Relaxed surfaces of CuAlTe2 (I-42d)

Miller indices refer to the conventional cell with roughly a = 6.0 Å, c = 12.0 Å. A slab's termination, or an adsorbate's site, needn't be the most stable one. Unless it was free, the lattice is the bulk crystal's, which may come from another functional.

A (001) slab with Cu2Te6 beyond the crystal's formula (8 Al, 10 Cu and 22 Te atoms), relaxed in r2SCAN:
40
Lattice="6.0426 0 0 0 12.0852 0 0 0 32.2739" pbc="T T F"
Te 2.495 6.41 8.98
Cu 1.128 8.34 9.849
Te 1.531 10.818 9.996
Te 4.723 1.933 10.138
Te 0.956 4.025 10.105
Te 4.63 7.764 10.256
Al 5.966 0.091 11.546
Cu 2.848 9.229 11.543
Cu 2.886 2.972 11.612
Al 5.889 5.876 11.648
Te 1.441 7.514 13.069
Te 4.373 10.652 13.099
Te 1.473 1.484 13.203
Te 4.242 4.54 13.21
Al 5.886 3.005 14.62
Al 5.911 9.061 14.559
Cu 2.864 6.104 14.691
Cu 2.906 12.048 14.675
Te 1.358 4.59 16.121
Te 4.403 7.556 16.141
Te 1.382 10.572 16.133
Te 4.38 1.453 16.153
Cu 5.927 6.08 17.599
Cu 5.885 12.023 17.583
Al 2.865 3.038 17.654
Al 2.89 9.067 17.715
Te 1.221 1.503 19.064
Te 4.494 4.559 19.071
Te 1.352 7.476 19.175
Te 4.462 10.614 19.205
Al 2.868 0.167 20.626
Cu 5.908 3.071 20.662
Al 2.945 5.951 20.728
Cu 5.87 8.898 20.731
Te 1.609 10.364 22.018
Te 1.702 4.109 22.136
Te 3.978 2.017 22.169
Te 4.552 7.31 22.278
Cu 4.149 9.788 22.425
Te 5.516 11.718 23.294

A (001) slab with Te8 beyond the crystal's formula (8 Al, 8 Cu and 24 Te atoms), relaxed in r2SCAN:
40
Lattice="6.0426 0 0 0 12.0852 0 0 0 32.2739" pbc="T T F"
Te 4.374 5.753 8.028
Te 1.695 6.327 8.027
Te 1.991 1.034 10.125
Te 4.031 11.044 10.126
Te 4.888 4.117 10.224
Te 1.17 7.972 10.215
Cu 3.035 2.863 11.616
Al 0.008 6.05 11.618
Cu 3.004 9.22 11.636
Al 6.03 12.081 11.614
Te 1.573 4.467 13.072
Te 4.49 7.627 13.086
Te 4.636 1.606 13.204
Te 1.382 10.475 13.211
Al 2.996 0.009 14.592
Al 3.044 6.034 14.612
Cu 0.089 3.097 14.657
Cu 5.955 8.994 14.707
Te 1.479 1.54 16.139
Te 4.605 4.532 16.137
Te 1.479 7.524 16.135
Te 4.515 10.575 16.137
Cu 5.955 0.07 17.567
Cu 0.089 5.967 17.617
Al 3.044 3.03 17.661
Al 2.996 9.055 17.682
Te 4.636 7.457 19.07
Te 1.382 10.674 19.063
Te 4.49 1.437 19.188
Te 1.573 4.597 19.202
Cu 3.004 11.929 20.638
Al 0.008 3.014 20.656
Cu 3.035 6.201 20.657
Al 6.03 9.068 20.66
Te 4.888 4.947 22.05
Te 1.17 1.092 22.059
Te 1.991 8.03 22.149
Te 4.031 10.105 22.148
Te 1.695 2.737 24.247
Te 4.374 3.311 24.246

A (001) slab with Cu2Te4 beyond the crystal's formula (6 Al, 8 Cu and 16 Te atoms), relaxed in r2SCAN:
30
Lattice="6.0426 0 0 0 12.0852 0 0 0 26.2693" pbc="T T F"
Te 5.028 8.032 7.185
Te 1.015 10.096 7.185
Al 3.021 9.064 8.669
Cu 5.605 6.552 9.099
Cu 0.438 11.576 9.099
Te 1.474 1.562 9.994
Te 4.569 4.481 9.994
Te 1.588 7.524 10.265
Te 4.454 10.604 10.265
Cu 0 3.021 11.533
Al 2.826 0.109 11.639
Al 3.217 5.933 11.639
Cu 0 9.064 11.653
Te 4.506 1.578 13.073
Te 1.537 4.465 13.073
Te 4.558 7.621 13.197
Te 1.484 10.507 13.197
Cu 3.021 3.021 14.616
Al 0.196 6.152 14.631
Al 5.847 11.976 14.631
Cu 3.021 9.064 14.736
Te 1.433 1.481 16.004
Te 4.61 4.561 16.004
Te 1.547 7.604 16.275
Te 4.495 10.524 16.275
Cu 3.459 0.51 17.17
Cu 2.584 5.533 17.17
Al 0 3.021 17.601
Te 4.036 1.989 19.085
Te 2.006 4.053 19.085

A (001) slab with Cu2Te4 beyond the crystal's formula (8 Al, 10 Cu and 20 Te atoms, net moment 0.6 μB), relaxed in r2SCAN:
38
Lattice="6.0426 0 0 0 12.0852 0 0 0 29.2716" pbc="T T F"
Te 1.584 1.45 8.532
Te 4.8 10.284 8.552
Te 3.979 4.998 8.663
Te 1.994 7.098 8.685
Cu 2.672 11.389 9.289
Al 0.013 12.076 9.973
Cu 2.911 3.06 10.075
Al 6.017 6.025 10.115
Cu 3.139 9.027 10.104
Te 4.546 1.58 11.554
Te 1.54 10.488 11.619
Te 1.394 4.415 11.697
Te 4.622 7.635 11.706
Al 3.083 0.002 13.074
Al 2.992 6.027 13.083
Cu 5.969 2.951 13.191
Cu 0.058 9.057 13.201
Te 1.514 1.496 14.612
Te 4.538 4.532 14.636
Te 4.619 10.575 14.636
Te 1.514 7.568 14.66
Cu 0.058 0.007 16.071
Cu 5.969 6.113 16.081
Al 2.992 3.037 16.188
Al 3.083 9.062 16.198
Te 4.622 1.429 17.566
Te 1.394 4.649 17.575
Te 4.546 7.484 17.718
Te 1.54 10.661 17.652
Cu 3.139 0.037 19.167
Al 6.017 3.039 19.156
Cu 2.911 6.004 19.197
Al 0.013 9.073 19.298
Cu 2.672 9.76 19.983
Te 1.994 1.966 20.587
Te 3.979 4.066 20.609
Te 1.584 7.614 20.74
Te 4.8 10.865 20.72

A (001) slab with Al2Te6 beyond the crystal's formula (10 Al, 8 Cu and 22 Te atoms), relaxed in r2SCAN:
40
Lattice="6.0426 0 0 0 12.0852 0 0 0 32.2739" pbc="T T F"
Te 2.096 5.714 8.661
Te 1.69 1.232 9.993
Al 1.099 3.74 10.028
Te 0.914 8.033 10.043
Te 4.709 10.27 10.097
Te 4.639 4.343 10.294
Cu 2.856 9.156 11.487
Al 5.957 12.023 11.551
Cu 2.854 2.895 11.651
Al 5.836 6.241 11.66
Te 4.481 1.531 13.131
Te 1.397 4.575 13.087
Te 1.425 10.536 13.15
Te 4.307 7.702 13.171
Cu 5.979 3.037 14.581
Cu 5.966 9.057 14.634
Al 2.956 12.072 14.634
Al 2.962 6.051 14.673
Te 1.369 1.532 16.111
Te 4.539 4.532 16.137
Te 4.518 10.575 16.137
Te 1.369 7.532 16.163
Cu 5.966 0.007 17.64
Al 2.962 3.013 17.601
Al 2.956 9.077 17.64
Cu 5.979 6.027 17.693
Te 4.307 1.362 19.103
Te 4.481 7.533 19.142
Te 1.425 10.613 19.124
Te 1.397 4.489 19.187
Al 5.836 2.823 20.614
Cu 2.854 6.169 20.623
Al 5.957 9.126 20.723
Cu 2.856 11.994 20.787
Te 4.639 4.721 21.98
Te 0.914 1.031 22.231
Al 1.099 5.324 22.246
Te 4.709 10.879 22.177
Te 1.69 7.832 22.281
Te 2.096 3.35 23.613

A (001) slab with Al2Te6 beyond the crystal's formula (10 Al, 8 Cu and 22 Te atoms, net moment 2 μB), relaxed in r2SCAN:
40
Lattice="6.0426 0 0 0 12.0852 0 0 0 32.2739" pbc="T T F"
Te 2.145 5.616 8.628
Te 1.679 1.204 10.005
Al 1.084 3.703 9.998
Te 0.874 8.092 10.006
Te 4.746 10.219 10.129
Te 4.625 4.358 10.288
Cu 2.832 9.125 11.487
Cu 2.843 2.889 11.643
Al 5.851 6.273 11.631
Al 5.974 12.005 11.592
Te 4.475 1.528 13.13
Te 1.386 4.579 13.067
Te 4.304 7.694 13.167
Te 1.447 10.53 13.176
Cu 5.975 3.042 14.573
Cu 5.963 9.047 14.634
Al 2.96 6.039 14.662
Al 2.956 12.08 14.654
Te 1.367 1.548 16.116
Te 4.537 4.532 16.137
Te 4.526 10.575 16.137
Te 1.367 7.516 16.158
Cu 5.963 0.017 17.64
Al 2.96 3.025 17.612
Al 2.956 9.069 17.62
Cu 5.975 6.022 17.701
Te 4.304 1.37 19.107
Te 4.475 7.535 19.144
Te 1.447 10.619 19.098
Te 1.386 4.485 19.207
Al 5.851 2.791 20.643
Cu 2.843 6.175 20.631
Al 5.974 9.144 20.682
Cu 2.832 12.024 20.787
Te 4.625 4.706 21.986
Te 4.746 10.931 22.145
Te 0.874 0.972 22.268
Al 1.084 5.361 22.275
Te 1.679 7.86 22.269
Te 2.145 3.448 23.646

A (001) slab with Te4 beyond the crystal's formula (4 Al, 4 Cu and 12 Te atoms), relaxed in r2SCAN:
20
Lattice="6.0426 0 0 0 6.0426 0 0 0 32.2739" pbc="T T F"
Te 0.006 2.87 8.632
Te 4.37 1.282 10.144
Te 1.674 4.461 10.149
Cu 3.022 2.869 11.644
Al 6.042 5.892 11.616
Te 1.565 1.339 13.142
Te 4.478 4.399 13.142
Al 0.001 2.869 14.622
Cu 3.022 5.891 14.659
Te 4.532 1.321 16.137
Te 1.511 4.42 16.137
Cu 0 5.891 17.615
Al 3.02 2.869 17.652
Te 1.457 1.339 19.132
Te 4.586 4.399 19.132
Cu 6.042 2.869 20.63
Al 3.022 5.892 20.658
Te 4.693 1.282 22.13
Te 1.347 4.461 22.125
Te 3.016 2.87 23.642

A (001) slab with Cu4Te6 beyond the crystal's formula (8 Al, 12 Cu and 22 Te atoms), relaxed in r2SCAN:
42
Lattice="6.0426 0 0 0 12.0852 0 0 0 32.2739" pbc="T T F"
Te 2.761 2.422 8.711
Cu 1.225 0.674 9.646
Te 1.277 4.762 10.002
Te 4.338 7.675 9.981
Te 1.634 10.303 9.973
Te 4.755 1.152 10.224
Cu 5.126 5.569 10.996
Al 5.934 9.097 11.504
Al 6.016 3.07 11.57
Cu 2.828 6.165 11.556
Cu 2.849 11.9 11.576
Te 1.515 1.5 13.07
Te 1.429 7.612 13.136
Te 4.341 4.485 13.183
Te 4.405 10.527 13.161
Al 5.95 6.072 14.616
Al 5.97 12.072 14.59
Cu 2.863 2.92 14.705
Cu 2.932 9.043 14.655
Te 4.477 1.536 16.137
Te 1.409 4.495 16.115
Te 1.456 10.549 16.137
Te 4.431 7.59 16.159
Cu 5.953 3.042 17.619
Cu 5.884 9.166 17.569
Al 2.949 0.013 17.683
Al 2.929 6.014 17.658
Te 1.384 1.558 19.113
Te 4.45 4.474 19.138
Te 1.32 7.6 19.091
Te 4.537 10.586 19.204
Cu 5.871 0.186 20.698
Cu 5.85 5.92 20.718
Al 2.994 9.015 20.703
Al 2.913 2.988 20.77
Cu 2.105 6.516 21.278
Te 1.734 10.933 22.05
Te 4.656 1.782 22.301
Te 1.317 4.41 22.293
Te 4.299 7.324 22.271
Cu 4.246 11.411 22.627
Te 5.783 9.663 23.563
